Relaxed structures: Pt2GaSi

In Pt2GaSi, every Ga atom was replaced by Al, Zn or Sn. Each began in the structure of Pt2GaSi, and the atoms and the lattice relaxed within its symmetry.

Pt2GaSi (P21/m), relaxed in PBEsol (VASP):
{"group": "P2_1/m", "cell": {"a": 5.576, "b": 3.518, "c": 6.224, "beta": 90.23}, "sites": [["Ga", "2e", 0.3201, 0.25, 0.4258], ["Pt", "2e", 0.0017, 0.75, 0.2878], ["Pt", "2e", 0.4929, 0.25, 0.8171], ["Si", "2e", 0.1866, 0.75, 0.9219]]}

Pt2AlSi (P21/m), relaxed in r2SCAN (VASP):
{"group": "P2_1/m", "cell": {"a": 5.533, "b": 3.596, "c": 6.173, "beta": 90.56}, "sites": [["Al", "2e", 0.3211, 0.25, 0.4208], ["Pt", "2e", 0.0002, 0.75, 0.2921], ["Pt", "2e", 0.4961, 0.25, 0.8098], ["Si", "2e", 0.1855, 0.75, 0.919]]}

Pt2ZnSi (P21/m), relaxed in r2SCAN (VASP):
{"group": "P2_1/m", "cell": {"a": 5.477, "b": 3.563, "c": 6.477, "beta": 90.18}, "sites": [["Pt", "2e", 0.0107, 0.25, 0.7498], ["Pt", "2e", 0.4909, 0.75, 0.1927], ["Si", "2e", 0.2102, 0.25, 0.0882], ["Zn", "2e", 0.3012, 0.75, 0.5632]]}

Pt2SnSi (started in P21/m), relaxed in r2SCAN (VASP):
{"group": "Pmmn", "origin": 2, "cell": {"a": 3.887, "b": 5.416, "c": 6.837}, "sites": [["Pt", "4e", 0.25, 0.5044, 0.2129], ["Si", "2a", 0.25, 0.25, 0.9163], ["Sn", "2b", 0.25, 0.75, 0.5806]]}

Pt2SnSi (P21/m), held on the lattice of Pt2GaSi, relaxed in PBEsol (VASP):
{"group": "P2_1/m", "cell": {"a": 5.576, "b": 3.517, "c": 6.224, "beta": 90.23}, "sites": [["Pt", "2e", 0.0014, 0.25, 0.7252], ["Pt", "2e", 0.4829, 0.25, 0.8321], ["Si", "2e", 0.1847, 0.75, 0.9254], ["Sn", "2e", 0.3106, 0.25, 0.4164]]}

Pt2SnSi (P21/m), held on the lattice of Pt2GaSi, relaxed in r2SCAN (VASP):
{"group": "P2_1/m", "cell": {"a": 5.576, "b": 3.552, "c": 6.253, "beta": 90.32}, "sites": [["Pt", "2e", 0.0021, 0.25, 0.7297], ["Pt", "2e", 0.4857, 0.25, 0.8305], ["Si", "2e", 0.1869, 0.75, 0.9243], ["Sn", "2e", 0.3077, 0.25, 0.417]]}
